Relaxed structures from a DFT study of ZnMe2 adsorbed on bare cubic TaN(100), distorted

They can include metastable forms and reference structures, such as a clean host or a free molecule. Learned potentials proposed many of the starting structures, and made any amorphous part.

A slab (C2H6N48Ta48Zn), relaxed in r2SCAN+rVV10 with the first 32 atoms held:
105
Lattice="12.4087 0 0 0 12.4087 0 0 0 26" pbc="T T F"
N 0 0 5
N 3.102 0 5
N 6.204 0 5
N 9.306 0 5
Ta 1.551 1.551 5
Ta 4.653 1.551 5
Ta 7.755 1.551 5
Ta 10.858 1.551 5
N 0 3.102 5
N 3.102 3.102 5
N 6.204 3.102 5
N 9.306 3.102 5
Ta 1.551 4.653 5
Ta 4.653 4.653 5
Ta 7.755 4.653 5
Ta 10.858 4.653 5
N 0 6.204 5
N 3.102 6.204 5
N 6.204 6.204 5
N 9.306 6.204 5
Ta 1.551 7.755 5
Ta 4.653 7.755 5
Ta 7.755 7.755 5
Ta 10.858 7.755 5
N 0 9.306 5
N 3.102 9.306 5
N 6.204 9.306 5
N 9.306 9.306 5
Ta 1.551 10.858 5
Ta 4.653 10.858 5
Ta 7.755 10.858 5
Ta 10.858 10.858 5
Ta 9.116 0.009 7.144
N 4.637 1.364 7.124
N 1.611 1.715 7.109
N 7.779 1.743 7.103
Ta 3.291 3.108 7.139
Ta 9.503 3.1 7.114
N 1.603 4.475 7.107
N 7.783 4.462 7.104
N 4.646 4.849 7.124
N 10.843 4.826 7.133
Ta 2.932 6.213 7.143
Ta 9.121 6.187 7.138
N 4.64 7.58 7.148
N 10.858 7.554 7.111
N 1.561 7.94 7.111
N 7.797 7.916 7.102
Ta 3.279 9.313 7.107
Ta 9.489 9.286 7.149
N 1.558 10.667 7.117
N 7.807 10.685 7.104
N 4.64 11.038 7.148
N 10.828 11.043 7.132
Ta 2.929 12.394 7.14
Ta 0.123 0.003 7.224
Ta 6.336 -0.001 7.214
N 10.837 1.36 7.154
Ta 6.109 3.114 7.247
Ta 12.334 3.088 7.209
Ta 0.132 6.191 7.226
Ta 6.353 6.202 7.228
Ta 6.124 9.31 7.215
Ta 12.271 9.296 7.251
Ta 7.677 1.543 9.202
Ta 1.455 1.591 9.224
Ta 4.745 1.628 9.229
Ta 1.482 4.577 9.215
Ta 4.744 4.565 9.225
N 9.301 6.226 9.242
Ta 1.477 7.706 9.199
Ta 4.785 7.874 9.248
Ta 7.6 7.889 9.231
Ta 7.647 10.812 9.221
Ta 10.961 10.795 9.223
Ta 1.482 10.903 9.206
Ta 11 1.621 9.252
Ta 11.052 4.491 9.263
Ta 7.653 4.647 9.271
N 3.09 6.197 9.349
Ta 10.948 7.848 9.274
Ta 4.792 10.761 9.251
N 9.289 12.407 9.341
N 3.094 0.001 9.351
N 3.121 3.086 9.441
N 9.344 3.085 9.357
N 3.125 9.314 9.369
N 9.306 9.33 9.405
N 6.15 6.23 9.548
N 6.167 0.004 9.596
N 12.391 6.17 9.552
N 12.381 12.405 9.634
N 6.231 3.068 9.732
N 0.108 9.329 9.656
N 0.053 3.077 9.926
N 6.215 9.332 9.96
Zn 9.371 6.18 11.262
H 11.293 8.298 11.424
H 7.286 4.241 11.462
C 10.581 7.624 11.94
C 8.04 4.868 11.968
H 8.63 4.14 12.533
H 9.942 8.316 12.498
H 11.234 7.1 12.645
H 7.436 5.455 12.668

A slab (C2H6N48Ta48Zn), relaxed in r2SCAN+rVV10 with the first 32 atoms held:
105
Lattice="12.4087 0 0 0 12.4087 0 0 0 26" pbc="T T F"
N 0 0 5
N 3.102 0 5
N 6.204 0 5
N 9.306 0 5
Ta 1.551 1.551 5
Ta 4.653 1.551 5
Ta 7.755 1.551 5
Ta 10.858 1.551 5
N 0 3.102 5
N 3.102 3.102 5
N 6.204 3.102 5
N 9.306 3.102 5
Ta 1.551 4.653 5
Ta 4.653 4.653 5
Ta 7.755 4.653 5
Ta 10.858 4.653 5
N 0 6.204 5
N 3.102 6.204 5
N 6.204 6.204 5
N 9.306 6.204 5
Ta 1.551 7.755 5
Ta 4.653 7.755 5
Ta 7.755 7.755 5
Ta 10.858 7.755 5
N 0 9.306 5
N 3.102 9.306 5
N 6.204 9.306 5
N 9.306 9.306 5
Ta 1.551 10.858 5
Ta 4.653 10.858 5
Ta 7.755 10.858 5
Ta 10.858 10.858 5
Ta 2.896 -0.001 7.108
Ta 9.106 -0.001 7.124
N 4.603 1.374 7.104
N 10.792 1.384 7.107
N 1.561 1.737 7.138
N 7.754 1.744 7.127
Ta 9.465 3.123 7.148
N 1.558 4.456 7.114
N 4.592 4.831 7.11
N 10.851 4.838 7.095
Ta 2.909 6.205 7.148
Ta 9.135 6.206 7.113
N 4.592 7.577 7.109
N 10.853 7.571 7.093
N 1.556 7.952 7.114
Ta 9.464 9.284 7.149
N 1.56 10.671 7.138
N 7.753 10.664 7.127
N 4.603 11.035 7.104
N 10.791 11.024 7.107
Ta 0.076 0 7.207
Ta 6.279 0 7.215
Ta 3.286 3.101 7.155
Ta 6.056 3.114 7.2
Ta 12.266 3.097 7.242
N 7.758 4.484 7.151
Ta 6.274 6.204 7.216
N 7.756 7.926 7.151
Ta 3.286 9.307 7.155
Ta 6.056 9.295 7.2
Ta 12.266 9.312 7.243
Ta 0.124 6.204 7.257
Ta 1.43 1.456 9.241
Ta 4.76 1.496 9.215
Ta 7.642 1.453 9.227
Ta 10.966 1.482 9.216
Ta 10.925 4.501 9.246
Ta 1.473 4.722 9.213
Ta 4.726 4.729 9.222
Ta 1.473 7.686 9.213
Ta 4.726 7.68 9.222
Ta 10.922 7.908 9.246
Ta 4.759 10.913 9.215
Ta 10.966 10.927 9.216
Ta 1.43 10.952 9.24
Ta 7.642 10.955 9.227
N 3.117 3.095 9.326
N 9.287 3.062 9.321
Ta 7.551 4.759 9.253
Ta 7.551 7.652 9.253
N 3.116 9.314 9.327
N 9.285 9.347 9.322
N 3.08 0 9.399
N 9.292 0 9.404
N 9.239 6.204 9.369
N 3.062 6.204 9.472
N 0.084 3.059 9.588
N 6.213 3.099 9.562
N 12.321 6.204 9.59
N 0.083 9.349 9.588
N 6.212 9.31 9.563
N 6.175 0 9.857
N 12.392 0 9.913
N 6.146 6.205 9.959
Zn 10.182 6.204 11.32
H 11.132 3.591 11.421
H 11.125 8.816 11.423
C 10.507 4.344 11.92
C 10.499 8.063 11.921
H 9.563 3.851 12.157
H 9.554 8.557 12.154
H 11.056 4.539 12.848
H 11.046 7.873 12.851

A slab (C2H6N48Ta48Zn), relaxed in r2SCAN+rVV10 with the first 32 atoms held:
105
Lattice="12.4087 0 0 0 12.4087 0 0 0 26" pbc="T T F"
N 0 0 5
N 3.102 0 5
N 6.204 0 5
N 9.306 0 5
Ta 1.551 1.551 5
Ta 4.653 1.551 5
Ta 7.755 1.551 5
Ta 10.858 1.551 5
N 0 3.102 5
N 3.102 3.102 5
N 6.204 3.102 5
N 9.306 3.102 5
Ta 1.551 4.653 5
Ta 4.653 4.653 5
Ta 7.755 4.653 5
Ta 10.858 4.653 5
N 0 6.204 5
N 3.102 6.204 5
N 6.204 6.204 5
N 9.306 6.204 5
Ta 1.551 7.755 5
Ta 4.653 7.755 5
Ta 7.755 7.755 5
Ta 10.858 7.755 5
N 0 9.306 5
N 3.102 9.306 5
N 6.204 9.306 5
N 9.306 9.306 5
Ta 1.551 10.858 5
Ta 4.653 10.858 5
Ta 7.755 10.858 5
Ta 10.858 10.858 5
N 4.601 1.369 7.105
N 1.61 1.732 7.104
N 7.761 1.72 7.137
Ta 9.466 3.09 7.113
N 1.61 4.47 7.105
N 7.78 4.476 7.137
N 10.834 4.815 7.136
N 4.633 4.86 7.11
Ta 2.904 6.22 7.148
Ta 9.149 6.208 7.109
N 4.644 7.554 7.112
N 10.86 7.576 7.13
N 1.554 7.941 7.11
N 7.749 7.931 7.131
Ta 3.295 9.287 7.144
Ta 9.451 9.292 7.13
N 1.57 10.65 7.11
N 7.759 10.679 7.143
N 4.596 11.029 7.108
N 10.839 11.025 7.141
Ta 2.887 12.394 7.148
Ta 9.148 12.4 7.115
N 10.847 1.363 7.15
Ta 3.319 3.117 7.152
Ta 6.075 3.114 7.221
Ta 12.33 3.091 7.219
Ta 0.139 6.191 7.203
Ta 6.058 9.306 7.206
Ta 0.135 12.401 7.205
Ta 6.284 12.405 7.224
Ta 6.335 6.192 7.268
Ta 12.283 9.296 7.264
Ta 7.636 1.426 9.237
Ta 4.767 1.47 9.227
Ta 1.448 1.622 9.224
Ta 10.994 1.643 9.245
Ta 1.458 4.565 9.214
Ta 4.726 4.642 9.207
Ta 7.592 7.701 9.231
Ta 1.451 7.769 9.208
Ta 4.707 7.77 9.205
Ta 10.961 10.772 9.231
Ta 1.477 10.85 9.21
Ta 4.774 10.928 9.225
Ta 7.633 10.967 9.245
N 9.329 3.092 9.329
Ta 11.035 4.49 9.261
Ta 7.645 4.755 9.306
N 9.329 6.224 9.251
Ta 10.956 7.874 9.276
N 9.29 9.326 9.348
N 3.076 0.007 9.383
N 3.143 3.079 9.4
N 3.057 6.192 9.373
N 3.129 9.322 9.387
N 9.304 12.407 9.354
N 12.391 6.183 9.519
N 6.238 3.081 9.554
N 6.22 9.321 9.599
N 12.385 12.406 9.58
N 6.081 6.227 9.697
N 0.086 9.341 9.749
N 6.181 -0.001 9.916
N 0.045 3.082 9.934
Zn 9.353 6.152 11.285
H 7.19 4.229 11.439
H 11.214 8.252 11.484
C 8.025 4.774 11.913
C 10.535 7.568 12.028
H 8.63 3.984 12.365
H 9.9 8.249 12.602
H 7.514 5.334 12.703
H 11.216 7.056 12.715

A slab (C2H6N48Ta48Zn), relaxed in r2SCAN+rVV10 with the first 32 atoms held:
105
Lattice="12.4087 0 0 0 12.4087 0 0 0 26" pbc="T T F"
N 0 0 5
N 3.102 0 5
N 6.204 0 5
N 9.306 0 5
Ta 1.551 1.551 5
Ta 4.653 1.551 5
Ta 7.755 1.551 5
Ta 10.858 1.551 5
N 0 3.102 5
N 3.102 3.102 5
N 6.204 3.102 5
N 9.306 3.102 5
Ta 1.551 4.653 5
Ta 4.653 4.653 5
Ta 7.755 4.653 5
Ta 10.858 4.653 5
N 0 6.204 5
N 3.102 6.204 5
N 6.204 6.204 5
N 9.306 6.204 5
Ta 1.551 7.755 5
Ta 4.653 7.755 5
Ta 7.755 7.755 5
Ta 10.858 7.755 5
N 0 9.306 5
N 3.102 9.306 5
N 6.204 9.306 5
N 9.306 9.306 5
Ta 1.551 10.858 5
Ta 4.653 10.858 5
Ta 7.755 10.858 5
Ta 10.858 10.858 5
Ta 9.17 0.02 7.112
N 4.614 1.366 7.101
N 10.868 1.372 7.147
N 1.599 1.735 7.103
N 7.753 1.73 7.148
Ta 9.453 3.082 7.113
N 1.606 4.461 7.105
N 7.785 4.487 7.136
N 4.599 4.843 7.098
N 10.833 4.819 7.139
Ta 9.158 6.229 7.126
N 4.619 7.563 7.088
N 10.864 7.58 7.139
N 1.594 7.94 7.093
N 7.739 7.93 7.131
Ta 9.442 9.287 7.111
N 1.606 10.668 7.1
N 7.774 10.696 7.143
N 4.606 11.043 7.103
N 10.838 11.02 7.145
Ta 6.295 0.007 7.232
Ta 3.322 3.097 7.161
Ta 6.059 3.116 7.192
Ta 12.325 3.098 7.227
Ta 0.15 6.194 7.188
Ta 2.89 6.205 7.164
Ta 6.287 6.216 7.241
Ta 3.325 9.297 7.166
Ta 6.052 9.301 7.223
Ta 12.324 9.308 7.226
Ta 0.152 12.402 7.195
Ta 2.892 12.406 7.159
Ta 7.632 1.447 9.244
Ta 4.774 1.481 9.222
Ta 1.433 1.62 9.222
Ta 10.984 1.66 9.243
Ta 10.985 4.532 9.237
Ta 1.426 4.565 9.221
Ta 4.776 4.741 9.227
Ta 7.632 4.765 9.24
Ta 1.42 7.835 9.214
Ta 11 7.869 9.236
Ta 10.985 10.737 9.241
Ta 1.429 10.779 9.22
Ta 4.772 10.972 9.223
Ta 7.627 11 9.244
N 9.317 3.095 9.345
N 3.058 6.187 9.347
N 9.322 6.181 9.333
Ta 7.674 7.646 9.278
Ta 4.744 7.695 9.274
N 3.126 9.319 9.338
N 9.32 9.303 9.328
N 3.063 0.004 9.371
N 9.302 0.002 9.351
N 3.137 3.102 9.355
N 6.236 3.105 9.544
N 12.38 6.197 9.538
N 6.245 9.351 9.516
N 12.374 12.402 9.548
N 6.185 0.016 9.934
N 0.025 3.092 9.918
N 0.027 9.307 9.925
N 6.192 6.122 10.022
H 8.914 7.45 11.415
H 3.485 7.487 11.381
Zn 6.209 7.596 11.647
C 8.112 7.848 12.048
C 4.297 7.897 11.992
H 4.063 8.938 12.215
H 8.347 8.89 12.269
H 4.219 7.317 12.922
H 8.206 7.263 12.972

A slab (C2H6N48Ta48Zn), relaxed in r2SCAN+rVV10 with the first 32 atoms held:
105
Lattice="12.4087 0 0 0 12.4087 0 0 0 26" pbc="T T F"
N 0 0 5
N 3.102 0 5
N 6.204 0 5
N 9.306 0 5
Ta 1.551 1.551 5
Ta 4.653 1.551 5
Ta 7.755 1.551 5
Ta 10.858 1.551 5
N 0 3.102 5
N 3.102 3.102 5
N 6.204 3.102 5
N 9.306 3.102 5
Ta 1.551 4.653 5
Ta 4.653 4.653 5
Ta 7.755 4.653 5
Ta 10.858 4.653 5
N 0 6.204 5
N 3.102 6.204 5
N 6.204 6.204 5
N 9.306 6.204 5
Ta 1.551 7.755 5
Ta 4.653 7.755 5
Ta 7.755 7.755 5
Ta 10.858 7.755 5
N 0 9.306 5
N 3.102 9.306 5
N 6.204 9.306 5
N 9.306 9.306 5
Ta 1.551 10.858 5
Ta 4.653 10.858 5
Ta 7.755 10.858 5
Ta 10.858 10.858 5
Ta 9.171 0.019 7.118
N 4.618 1.358 7.106
N 10.87 1.377 7.145
N 1.586 1.74 7.098
N 7.762 1.73 7.146
Ta 9.458 3.086 7.107
N 1.604 4.463 7.112
N 7.777 4.488 7.129
N 4.591 4.827 7.11
N 10.841 4.825 7.146
Ta 9.163 6.221 7.115
N 4.617 7.579 7.074
N 10.857 7.581 7.146
N 1.596 7.948 7.094
Ta 9.451 9.301 7.11
N 1.599 10.67 7.101
N 7.778 10.7 7.142
N 4.611 11.047 7.103
N 10.847 11.028 7.145
Ta 2.891 0.004 7.16
Ta 6.296 0.008 7.238
Ta 3.316 3.082 7.158
Ta 6.059 3.105 7.189
Ta 12.322 3.107 7.238
Ta 0.151 6.2 7.202
Ta 2.898 6.211 7.165
Ta 6.252 6.231 7.247
N 7.752 7.927 7.157
Ta 3.333 9.302 7.164
Ta 6.051 9.302 7.2
Ta 12.322 9.306 7.231
Ta 0.157 12.405 7.199
Ta 7.635 1.448 9.243
Ta 4.775 1.49 9.227
Ta 1.442 1.609 9.215
Ta 10.982 1.662 9.238
Ta 10.982 4.544 9.241
Ta 1.443 4.588 9.225
Ta 4.786 4.753 9.234
Ta 7.649 4.752 9.22
Ta 1.43 7.813 9.214
Ta 10.974 7.866 9.242
Ta 10.984 10.745 9.237
Ta 1.429 10.787 9.219
Ta 4.779 10.945 9.22
Ta 7.637 10.977 9.238
N 3.14 3.115 9.346
N 9.316 3.103 9.344
Ta 7.618 7.634 9.262
N 3.115 9.32 9.311
N 9.317 9.305 9.337
N 3.072 0 9.371
N 9.306 0.005 9.353
N 3.053 6.197 9.37
N 9.308 6.209 9.351
Ta 4.737 7.686 9.435
N 6.26 9.326 9.527
N 12.375 0 9.557
N 6.238 3.105 9.559
N 12.37 6.2 9.557
N 6.187 0.008 9.907
N 0.036 3.099 9.878
N 0.032 9.302 9.89
N 6.295 6.127 10.158
C 4.485 7.929 11.646
H 3.805 8.766 11.847
Zn 6.315 5.919 12.034
H 4.03 7.061 12.145
H 5.409 8.184 12.187
C 6.358 5.567 13.909
H 7.034 4.745 14.149
H 5.358 5.308 14.261
H 6.688 6.458 14.447

A slab (C2H6N48Ta48Zn), relaxed in rev-vdW-DF2 with the first 32 atoms held:
105
Lattice="12.4534 0 0 0 12.4534 0 0 0 26.0936" pbc="T T F"
N 0 0 5.018
N 3.113 0 5.018
N 6.226 0 5.018
N 9.339 0 5.018
Ta 1.557 1.557 5.018
Ta 4.67 1.557 5.018
Ta 7.783 1.557 5.018
Ta 10.897 1.557 5.018
N 0 3.113 5.018
N 3.113 3.113 5.018
N 6.226 3.113 5.018
N 9.339 3.113 5.018
Ta 1.557 4.67 5.018
Ta 4.67 4.67 5.018
Ta 7.783 4.67 5.018
Ta 10.897 4.67 5.018
N 0 6.226 5.018
N 3.113 6.226 5.018
N 6.226 6.226 5.018
N 9.339 6.226 5.018
Ta 1.557 7.783 5.018
Ta 4.67 7.783 5.018
Ta 7.783 7.783 5.018
Ta 10.897 7.783 5.018
N 0 9.339 5.018
N 3.113 9.339 5.018
N 6.226 9.339 5.018
N 9.339 9.339 5.018
Ta 1.557 10.897 5.018
Ta 4.67 10.897 5.018
Ta 7.783 10.897 5.018
Ta 10.897 10.897 5.018
N 7.794 1.735 7.146
N 1.573 4.492 7.149
N 7.798 4.492 7.133
N 10.891 7.598 7.138
N 7.79 7.952 7.145
N 7.802 10.72 7.145
Ta 2.954 0.003 7.167
Ta 6.346 0.002 7.238
N 4.657 1.388 7.157
N 10.869 1.375 7.168
N 1.575 1.728 7.153
Ta 3.269 3.118 7.179
Ta 9.504 3.115 7.171
Ta 12.341 3.107 7.243
N 4.662 4.848 7.156
N 10.869 4.843 7.154
Ta 0.112 6.218 7.249
Ta 2.956 6.225 7.17
Ta 9.158 6.224 7.16
N 4.654 7.611 7.166
N 1.557 7.952 7.151
Ta 3.26 9.343 7.162
Ta 9.497 9.321 7.193
N 1.557 10.726 7.16
N 4.651 11.071 7.165
N 10.868 11.067 7.162
Ta 9.159 12.451 7.169
Ta 0.107 0.002 7.251
Ta 6.122 3.125 7.276
Ta 6.362 6.222 7.25
Ta 6.118 9.341 7.251
Ta 12.317 9.331 7.274
Ta 1.483 1.534 9.264
Ta 4.745 1.621 9.278
Ta 7.71 1.554 9.256
Ta 10.994 1.596 9.278
Ta 11.048 4.547 9.286
Ta 4.738 4.596 9.27
Ta 1.508 4.66 9.257
Ta 7.692 4.667 9.315
N 9.335 6.241 9.291
Ta 1.485 7.746 9.254
Ta 4.753 7.873 9.277
Ta 7.642 7.882 9.272
Ta 10.967 7.859 9.314
Ta 4.758 10.834 9.278
Ta 1.485 10.932 9.265
Ta 7.698 10.89 9.262
Ta 10.979 10.867 9.27
N 9.319 0.002 9.407
N 9.365 3.101 9.428
N 3.105 6.229 9.411
N 3.114 9.349 9.441
N 3.109 12.45 9.417
N 3.118 3.1 9.477
N 9.335 9.364 9.453
N 6.194 0.006 9.63
N 6.172 6.25 9.576
N 12.432 6.203 9.593
N 6.24 3.089 9.726
N 0.071 9.363 9.67
N 12.426 12.45 9.681
N 0.063 3.086 9.761
N 6.231 9.371 9.831
Zn 9.357 6.229 11.355
H 7.282 4.241 11.486
H 11.335 8.312 11.458
C 8.015 4.886 12.02
C 10.626 7.648 12.008
H 8.605 4.165 12.605
H 10.01 8.359 12.58
H 7.374 5.473 12.698
H 11.298 7.11 12.697

A slab (C2H6N48Ta48Zn), relaxed in vdW-DF2 with the first 32 atoms held:
105
Lattice="12.7711 0 0 0 12.7711 0 0 0 26.7592" pbc="T T F"
N 0 0 5.146
N 3.193 0 5.146
N 6.385 0 5.146
N 9.578 0 5.146
Ta 1.596 1.596 5.146
Ta 4.789 1.596 5.146
Ta 7.981 1.596 5.146
Ta 11.175 1.596 5.146
N 0 3.193 5.146
N 3.193 3.193 5.146
N 6.385 3.193 5.146
N 9.578 3.193 5.146
Ta 1.596 4.789 5.146
Ta 4.789 4.789 5.146
Ta 7.981 4.789 5.146
Ta 11.175 4.789 5.146
N 0 6.385 5.146
N 3.193 6.385 5.146
N 6.385 6.385 5.146
N 9.578 6.385 5.146
Ta 1.596 7.981 5.146
Ta 4.789 7.981 5.146
Ta 7.981 7.981 5.146
Ta 11.175 7.981 5.146
N 0 9.578 5.146
N 3.193 9.578 5.146
N 6.385 9.578 5.146
N 9.578 9.578 5.146
Ta 1.596 11.175 5.146
Ta 4.789 11.175 5.146
Ta 7.981 11.175 5.146
Ta 11.175 11.175 5.146
N 11.107 1.381 7.32
N 4.726 1.503 7.349
N 8.051 1.796 7.324
Ta 3.261 3.336 7.337
N 1.492 4.627 7.345
N 8.034 4.616 7.327
N 11.128 4.957 7.32
Ta 3.126 6.248 7.34
N 11.14 7.758 7.319
N 8.038 8.185 7.319
Ta 3.269 9.693 7.326
N 8.031 11.003 7.327
N 11.117 11.331 7.327
Ta 3.104 12.66 7.325
Ta 6.559 0.035 7.404
Ta 9.333 0.007 7.373
N 1.649 1.708 7.354
Ta 9.824 3.181 7.381
Ta 12.585 3.16 7.405
N 4.893 4.945 7.38
Ta 6.579 6.414 7.404
Ta 9.349 6.399 7.387
N 4.737 7.875 7.352
N 1.646 8.072 7.353
Ta 9.822 9.543 7.384
Ta 12.588 9.54 7.423
N 1.516 11.005 7.398
N 4.86 11.346 7.389
Ta 6.34 3.201 7.502
Ta 0.05 6.372 7.521
Ta 6.326 9.6 7.505
Ta 0.053 12.753 7.501
Ta 1.447 1.437 9.54
Ta 11.319 1.471 9.541
Ta 7.826 1.729 9.549
Ta 4.926 1.761 9.541
Ta 7.843 4.678 9.54
Ta 1.463 7.825 9.547
Ta 4.913 8.138 9.537
Ta 7.837 11.095 9.542
Ta 11.317 11.297 9.543
N 3.229 3.204 9.61
N 9.593 3.182 9.589
Ta 4.954 4.657 9.572
Ta 1.522 4.916 9.553
Ta 11.379 4.852 9.559
N 3.191 6.407 9.612
N 9.564 6.367 9.596
Ta 11.313 7.88 9.598
Ta 7.793 8.148 9.552
N 3.221 9.591 9.601
N 9.578 9.588 9.58
Ta 4.923 11.045 9.571
Ta 1.446 11.315 9.579
N 3.154 12.768 9.6
N 9.562 12.763 9.589
N 6.338 0.024 9.788
N 0.052 3.172 9.79
N 6.352 6.41 9.77
N 0.06 9.575 9.777
N 6.39 3.186 10.307
N 0.047 6.327 10.259
N 6.387 9.604 10.287
N 12.752 12.767 10.303
H 11.678 8.694 11.757
Zn 9.688 6.557 11.915
H 7.728 4.756 12.215
C 10.917 8.153 12.334
H 10.24 8.924 12.711
C 8.581 5.131 12.793
H 9.206 4.275 13.051
H 11.485 7.722 13.165
H 8.161 5.552 13.71
